Relaxed structures: P63/mmc Be(0001) on Pa-3 PdSb2(111)

16 cells of Be(0001) on 1 of PdSb2(111), with [2-1-10] along [10-1]; the film is strained by +1.5% and +1.5% in the plane and +0.0% along its normal. The learned potential PET-MAD placed the film on the substrate, for up to three pairs of terminations. DFT then relaxed up to 6 Å on each side of the interface, with the rest of the substrate held and the rest of the film rigid, and the same atoms of each slab alone.

The interface (Be96Pd16Sb32), relaxed in r2SCAN+rVV10:
144
Lattice="9.185 0 0 -4.5925 7.9545 0 0 0 40.32" pbc="T T F"
Sb 4.592 2.646 7.437
Sb 5.964 0.218 8.511
Sb 1.8 2.673 8.514
Sb 6.013 5.05 8.512
Sb 2.26 0.014 9.535
Sb 8.041 1.937 9.531
Sb 3.488 5.994 9.534
Sb 4.592 2.649 10.315
Pd 4.602 0.011 10.86
Pd 2.307 3.967 10.859
Pd 6.877 3.971 10.861
Pd 0.008 0 10.991
Sb 0.001 5.301 11.292
Sb 1.158 2.018 12.298
Sb -3.424 5.941 12.297
Sb 2.273 7.941 12.294
Sb 3.465 0.652 13.221
Sb 6.889 2.665 13.22
Sb 3.424 4.628 13.222
Sb 0 5.303 14.168
Pd 0 2.651 14.621
Pd 4.593 2.651 14.621
Pd -2.296 6.629 14.621
Pd 2.296 6.629 14.621
Sb 0 0 15.074
Sb 5.753 0.67 16.022
Sb 2.296 2.637 16.022
Sb 5.728 4.647 16.022
Sb -1.135 3.307 16.97
Sb 2.296 5.318 16.97
Sb -1.161 7.284 16.97
Sb 9.179 0 17.921
Pd 2.288 1.339 18.368
Pd 6.871 1.322 18.372
Pd -0.004 5.303 18.36
Pd 4.604 5.297 18.377
Sb 4.577 2.652 18.784
Sb 1.155 3.368 19.812
Sb -2.274 5.261 19.808
Sb 1.086 7.283 19.817
Sb 8.055 1.941 20.701
Sb 3.46 6.029 20.702
Sb -2.361 7.951 20.692
Sb 4.56 2.658 21.721
Pd -0.004 0.012 22.109
Pd 4.488 0.04 22.089
Pd 6.88 3.882 22.088
Pd 2.343 4.053 22.091
Be -0.058 5.31 23.667
Be 2.198 1.309 23.774
Be 6.86 1.321 23.782
Be 4.53 5.357 23.786
Be -0.046 1.323 24.004
Be 4.542 1.306 24.014
Be -1.192 3.343 24.012
Be 1.1 3.335 23.953
Be 3.362 3.334 24.015
Be 5.717 3.344 24.01
Be -2.349 5.302 23.963
Be 2.224 5.314 23.993
Be -3.513 7.29 24.014
Be -1.188 7.284 23.991
Be 1.086 7.303 23.967
Be 3.39 7.322 23.993
Be 2.244 0.009 25.73
Be 1.101 2.002 25.743
Be 3.382 1.987 25.748
Be 5.703 1.986 25.744
Be 7.981 1.989 25.731
Be -0.037 3.999 25.74
Be 4.541 3.999 25.746
Be -1.193 5.953 25.733
Be 1.079 5.976 25.737
Be 3.403 5.978 25.721
Be 6.835 0.007 25.75
Be 9.136 0.003 25.815
Be 2.239 3.99 25.807
Be 6.852 3.991 25.809
Be 5.696 5.961 25.754
Be -0.049 7.951 25.807
Be 2.246 1.327 27.521
Be 6.843 1.327 27.523
Be -0.047 5.309 27.519
Be 2.248 5.315 27.549
Be 4.546 5.314 27.523
Be -0.047 1.327 27.554
Be 4.549 1.328 27.553
Be -1.188 3.314 27.552
Be 1.099 3.317 27.552
Be 3.399 3.319 27.551
Be 5.695 3.317 27.55
Be -2.343 5.311 27.555
Be -3.491 7.292 27.551
Be -1.197 7.292 27.553
Be 1.105 7.297 27.55
Be 3.396 7.298 27.551
Be 2.25 0.004 29.337
Be 4.546 0.004 29.337
Be 6.842 0.004 29.337
Be 9.139 0.004 29.337
Be 1.102 1.993 29.337
Be 3.398 1.993 29.337
Be 5.694 1.993 29.337
Be 7.99 1.993 29.337
Be -0.047 3.981 29.337
Be 2.25 3.981 29.337
Be 4.546 3.981 29.337
Be 6.842 3.981 29.337
Be -1.195 5.97 29.337
Be 1.102 5.97 29.337
Be 3.398 5.97 29.337
Be 5.694 5.97 29.337
Be -0.049 1.332 31.12
Be 2.247 1.332 31.12
Be 4.543 1.332 31.12
Be 6.839 1.332 31.12
Be -1.198 3.32 31.12
Be 1.099 3.32 31.12
Be 3.395 3.32 31.12
Be 5.691 3.32 31.12
Be -2.346 5.309 31.12
Be -0.049 5.309 31.12
Be 2.247 5.309 31.12
Be 4.543 5.309 31.12
Be -3.494 7.298 31.12
Be -1.197 7.298 31.12
Be 1.099 7.298 31.12
Be 3.395 7.298 31.12
Be 2.246 0.004 32.944
Be 4.542 0.004 32.944
Be 6.839 0.004 32.944
Be 9.135 0.004 32.944
Be 1.098 1.992 32.944
Be 3.394 1.992 32.944
Be 5.69 1.992 32.944
Be 7.987 1.992 32.944
Be -0.05 3.981 32.944
Be 2.246 3.981 32.944
Be 4.542 3.981 32.944
Be 6.839 3.981 32.944
Be -1.198 5.969 32.944
Be 1.098 5.969 32.944
Be 3.394 5.969 32.944
Be 5.69 5.969 32.944

The strained slab of P63/mmc Be(0001) alone (Be96), relaxed in r2SCAN+rVV10:
96
Lattice="9.185 0 0 -4.5925 7.9545 0 0 0 22.4" pbc="T T F"
Be -0.065 1.335 6.678
Be 2.231 1.335 6.678
Be 4.527 1.335 6.678
Be 6.824 1.335 6.678
Be -1.213 3.324 6.678
Be 1.083 3.324 6.678
Be 3.379 3.324 6.678
Be 5.676 3.324 6.678
Be -2.361 5.312 6.678
Be -0.065 5.312 6.677
Be 2.231 5.312 6.678
Be 4.527 5.312 6.678
Be -3.51 7.301 6.678
Be -1.213 7.301 6.678
Be 1.083 7.301 6.678
Be 3.379 7.301 6.678
Be 2.229 0.009 8.508
Be 4.526 0.009 8.508
Be 6.822 0.009 8.507
Be 9.118 0.009 8.508
Be 1.081 1.998 8.508
Be 3.378 1.998 8.508
Be 5.674 1.998 8.508
Be 7.97 1.998 8.507
Be -0.067 3.986 8.508
Be 2.23 3.986 8.508
Be 4.526 3.986 8.508
Be 6.822 3.986 8.508
Be -1.215 5.975 8.508
Be 1.081 5.975 8.508
Be 3.378 5.975 8.508
Be 5.674 5.975 8.508
Be -0.054 1.327 10.299
Be 2.242 1.327 10.299
Be 4.538 1.327 10.299
Be 6.835 1.327 10.299
Be -1.202 3.316 10.299
Be 1.094 3.316 10.299
Be 3.39 3.316 10.299
Be 5.687 3.316 10.299
Be -2.35 5.304 10.299
Be -0.054 5.304 10.299
Be 2.242 5.304 10.299
Be 4.538 5.304 10.299
Be -3.498 7.293 10.299
Be -1.202 7.293 10.299
Be 1.094 7.293 10.299
Be 3.39 7.293 10.299
Be 2.236 0.003 12.089
Be 4.533 0.003 12.089
Be 6.829 0.003 12.089
Be 9.125 0.003 12.089
Be 1.088 1.992 12.089
Be 3.384 1.992 12.089
Be 5.681 1.992 12.089
Be 7.977 1.992 12.089
Be -0.06 3.981 12.089
Be 2.236 3.981 12.089
Be 4.533 3.981 12.089
Be 6.829 3.981 12.089
Be -1.208 5.969 12.089
Be 1.088 5.969 12.089
Be 3.384 5.969 12.089
Be 5.681 5.969 12.089
Be -0.063 1.331 13.872
Be 2.233 1.331 13.872
Be 4.53 1.331 13.872
Be 6.826 1.331 13.872
Be -1.211 3.32 13.872
Be 1.085 3.32 13.872
Be 3.382 3.32 13.872
Be 5.678 3.32 13.872
Be -2.359 5.308 13.872
Be -0.063 5.308 13.872
Be 2.233 5.308 13.872
Be 4.53 5.308 13.872
Be -3.507 7.297 13.872
Be -1.211 7.297 13.872
Be 1.085 7.297 13.872
Be 3.382 7.297 13.872
Be 2.233 0.003 15.696
Be 4.529 0.003 15.696
Be 6.825 0.003 15.696
Be 9.121 0.003 15.696
Be 1.085 1.992 15.696
Be 3.381 1.992 15.696
Be 5.677 1.992 15.696
Be 7.973 1.992 15.696
Be -0.064 3.98 15.696
Be 2.233 3.98 15.696
Be 4.529 3.98 15.696
Be 6.825 3.98 15.696
Be -1.212 5.969 15.696
Be 1.085 5.969 15.696
Be 3.381 5.969 15.696
Be 5.677 5.969 15.696

The interface (Be96Pd16Sb32), relaxed in r2SCAN+rVV10:
144
Lattice="9.185 0 0 -4.5925 7.9545 0 0 0 38.4" pbc="T T F"
Sb 6.09 0.186 6.918
Sb 1.696 2.577 6.921
Sb 5.968 5.168 6.923
Sb -1.052 1.977 8.004
Sb 3.392 6.056 8.006
Sb -2.348 7.867 7.999
Sb 4.59 2.656 8.416
Pd 4.653 0.016 9.228
Pd 2.276 3.918 9.228
Pd 6.846 4.018 9.233
Pd -4.588 7.952 9.489
Sb -0.002 5.303 9.684
Sb 6.844 0.011 10.732
Sb 1.187 2.019 10.734
Sb 5.75 5.913 10.735
Sb 3.508 0.651 11.606
Sb 6.868 2.705 11.607
Sb 3.401 4.589 11.607
Sb 0 5.303 12.574
Pd 0 2.651 13.027
Pd 4.593 2.651 13.027
Pd -2.296 6.629 13.027
Pd 2.296 6.629 13.027
Sb 0 0 13.48
Sb 5.753 0.67 14.428
Sb 2.296 2.637 14.428
Sb 5.728 4.647 14.428
Sb -1.135 3.307 15.376
Sb 2.296 5.318 15.376
Sb -1.161 7.284 15.376
Sb -4.587 7.944 16.333
Pd 2.312 1.315 16.767
Pd 6.903 1.339 16.784
Pd 0 5.307 16.766
Pd 4.574 5.298 16.776
Sb 4.59 2.654 17.186
Sb 1.185 3.322 18.178
Sb -2.32 5.275 18.173
Sb 1.161 7.307 18.192
Sb 2.232 0.04 19.123
Sb 8.051 1.893 19.151
Sb 3.53 5.98 19.176
Sb 4.578 2.629 20.125
Sb -0.009 5.281 20.484
Pd 0.03 0.005 20.62
Pd 6.893 3.901 20.564
Pd 2.331 3.995 20.584
Pd -0.057 7.948 20.573
Be -0.008 2.594 22.452
Be -2.367 6.646 22.456
Be 2.313 6.651 22.47
Be 5.713 0.647 22.561
Be 8.02 0.648 22.551
Be 1.122 0.661 22.572
Be 3.432 0.659 22.578
Be 6.866 2.649 22.579
Be 2.271 2.656 22.568
Be 4.567 2.655 22.636
Be -1.213 4.61 22.601
Be 1.168 4.611 22.598
Be 3.428 4.637 22.581
Be 5.731 4.63 22.558
Be 4.572 6.625 22.553
Be -0.021 6.672 22.6
Be 3.402 1.985 24.343
Be 5.721 1.981 24.34
Be 8.029 1.984 24.326
Be -0.027 3.966 24.348
Be 4.566 3.993 24.344
Be -1.189 5.973 24.344
Be 1.127 5.974 24.349
Be 3.408 5.981 24.327
Be -2.331 7.939 24.332
Be 2.274 7.949 24.35
Be 4.566 0.006 24.394
Be 1.115 1.987 24.352
Be 2.272 3.976 24.392
Be 6.855 3.975 24.392
Be 5.719 5.975 24.352
Be 4.566 7.952 24.386
Be 1.113 0.662 26.145
Be 3.417 0.656 26.139
Be 5.715 0.658 26.14
Be 8.015 0.66 26.14
Be -0.026 2.648 26.118
Be 6.866 2.65 26.14
Be 2.262 2.653 26.142
Be 4.567 2.653 26.12
Be -1.178 4.638 26.146
Be 1.12 4.64 26.142
Be 3.413 4.647 26.14
Be 5.715 4.642 26.139
Be -2.329 6.629 26.123
Be -0.026 6.632 26.145
Be 2.272 6.63 26.119
Be 4.559 6.633 26.142
Be 2.27 -0.001 27.929
Be 4.566 -0.001 27.929
Be 6.862 -0.001 27.929
Be 9.159 -0.001 27.929
Be 1.122 1.988 27.929
Be 3.418 1.988 27.929
Be 5.714 1.988 27.929
Be 8.011 1.988 27.929
Be -0.026 3.977 27.929
Be 2.27 3.977 27.929
Be 4.566 3.977 27.929
Be 6.862 3.977 27.929
Be -1.175 5.965 27.929
Be 1.122 5.965 27.929
Be 3.418 5.965 27.929
Be 5.714 5.965 27.929
Be 1.119 0.661 29.712
Be 3.415 0.661 29.712
Be 5.711 0.661 29.712
Be 8.007 0.661 29.712
Be -0.03 2.649 29.712
Be 2.267 2.649 29.712
Be 4.563 2.649 29.712
Be 6.859 2.649 29.712
Be -1.178 4.638 29.712
Be 1.119 4.638 29.712
Be 3.415 4.638 29.712
Be 5.711 4.638 29.712
Be -2.326 6.627 29.712
Be -0.029 6.627 29.712
Be 2.267 6.627 29.712
Be 4.563 6.627 29.712
Be 1.12 1.985 31.536
Be 3.416 1.985 31.536
Be 5.713 1.985 31.536
Be 8.009 1.985 31.536
Be -0.028 3.973 31.536
Be 2.268 3.973 31.536
Be 4.565 3.973 31.536
Be 6.861 3.973 31.536
Be -1.176 5.962 31.536
Be 1.12 5.962 31.536
Be 3.416 5.962 31.536
Be 5.713 5.962 31.536
Be -2.324 7.95 31.536
Be -0.028 7.95 31.536
Be 2.268 7.95 31.536
Be 4.565 7.95 31.536

The interface (Be96Pd16Sb32), relaxed in r2SCAN+rVV10:
144
Lattice="9.185 0 0 -4.5925 7.9545 0 0 0 38.4" pbc="T T F"
Sb 4.591 7.948 6.827
Pd 2.242 1.285 7.397
Pd 6.946 1.292 7.393
Pd 0.001 5.296 7.402
Pd 4.586 5.36 7.397
Sb 4.593 2.645 7.477
Sb 1.282 3.394 8.557
Sb -2.289 5.144 8.553
Sb 1.008 7.361 8.555
Sb -1.029 2.019 9.571
Sb 3.358 6.056 9.576
Sb -2.326 7.831 9.575
Sb 4.593 2.652 10.349
Pd 0.002 0.001 11.02
Pd 4.586 0.011 10.974
Pd 2.312 3.98 10.973
Pd 6.884 3.965 10.973
Sb 0.001 5.303 11.427
Sb 1.135 1.996 12.376
Sb -3.432 5.973 12.376
Sb 2.296 7.94 12.376
Sb 3.457 0.655 13.324
Sb 6.889 2.666 13.324
Sb 3.432 4.633 13.324
Sb 0 5.303 14.271
Pd 0 2.651 14.725
Pd 4.593 2.651 14.725
Pd -2.296 6.629 14.725
Pd 2.296 6.629 14.725
Sb 0 0 15.178
Sb 5.687 0.661 16.131
Sb 2.313 2.714 16.137
Sb 5.786 4.594 16.128
Sb -1.1 3.266 17.101
Sb 2.288 5.38 17.096
Sb -1.202 7.271 17.086
Sb -4.589 7.948 18.017
Pd 6.783 1.28 18.436
Pd 2.312 1.446 18.428
Pd 4.69 5.236 18.43
Pd -0.018 5.305 18.603
Sb 4.606 2.655 19.308
Sb 1.185 3.41 20.149
Sb -2.268 5.233 20.142
Sb 1.055 7.298 20.15
Sb 2.501 0.085 20.6
Sb 7.948 1.942 20.644
Sb 3.486 5.807 20.623
Be 4.614 2.662 22.458
Be 5.782 0.686 22.602
Be 2.324 2.671 22.618
Be -1.119 4.681 22.636
Be 1.142 4.66 22.636
Be 5.748 4.662 22.601
Be 0.004 6.636 22.628
Be 8.075 0.644 22.701
Be 1.147 0.688 22.661
Be 3.497 0.729 22.717
Be 0.058 2.712 22.703
Be 6.875 2.696 22.689
Be 3.459 4.61 22.725
Be -2.273 6.606 22.711
Be 4.63 6.647 22.685
Be 2.256 6.661 22.684
Be 0.037 0.014 24.45
Be 6.906 0.027 24.438
Be 1.18 2.004 24.437
Be 3.465 2.029 24.426
Be 5.751 1.998 24.416
Be -2.263 4.022 24.412
Be 2.271 3.999 24.424
Be 4.621 3.993 24.422
Be -3.423 5.971 24.44
Be 0.033 7.951 24.418
Be 2.322 0.018 24.47
Be -1.12 2.008 24.47
Be 0.014 4.004 24.454
Be -1.122 5.989 24.45
Be 1.152 5.98 24.454
Be 3.46 5.988 24.469
Be 1.175 0.691 26.22
Be 3.464 0.689 26.22
Be 5.764 0.693 26.212
Be 8.054 0.68 26.221
Be 0.027 2.674 26.221
Be 2.321 2.67 26.213
Be 4.617 2.67 26.203
Be 6.907 2.67 26.219
Be -1.129 4.66 26.216
Be 1.165 4.663 26.223
Be 3.469 4.658 26.223
Be 5.76 4.658 26.209
Be -2.274 6.646 26.219
Be 0.012 6.649 26.219
Be 4.618 6.638 26.221
Be 2.31 6.652 26.221
Be 0.02 0.022 28.005
Be 2.316 0.022 28.005
Be 4.613 0.022 28.005
Be 6.909 0.022 28.005
Be -1.128 2.01 28.005
Be 1.168 2.01 28.005
Be 3.465 2.01 28.005
Be 5.761 2.01 28.005
Be -2.276 3.999 28.005
Be 0.02 3.999 28.005
Be 2.316 3.999 28.005
Be 4.613 3.999 28.005
Be -3.424 5.987 28.005
Be -1.128 5.987 28.005
Be 1.168 5.987 28.005
Be 3.465 5.987 28.005
Be 1.165 0.683 29.788
Be 3.461 0.683 29.788
Be 5.758 0.683 29.788
Be 8.054 0.683 29.788
Be 0.017 2.672 29.788
Be 2.313 2.672 29.788
Be 4.61 2.672 29.788
Be 6.906 2.672 29.788
Be -1.131 4.66 29.788
Be 1.165 4.66 29.788
Be 3.461 4.66 29.788
Be 5.758 4.66 29.788
Be -2.279 6.649 29.788
Be 0.017 6.649 29.788
Be 2.313 6.649 29.788
Be 4.61 6.649 29.788
Be 0.019 0.018 31.612
Be 2.315 0.018 31.612
Be 4.611 0.018 31.612
Be 6.907 0.018 31.612
Be -1.129 2.007 31.612
Be 1.167 2.007 31.612
Be 3.463 2.007 31.612
Be 5.759 2.007 31.612
Be -2.278 3.995 31.612
Be 0.019 3.995 31.612
Be 2.315 3.995 31.612
Be 4.611 3.995 31.612
Be -3.426 5.984 31.612
Be -1.129 5.984 31.612
Be 1.167 5.984 31.612
Be 3.463 5.984 31.612
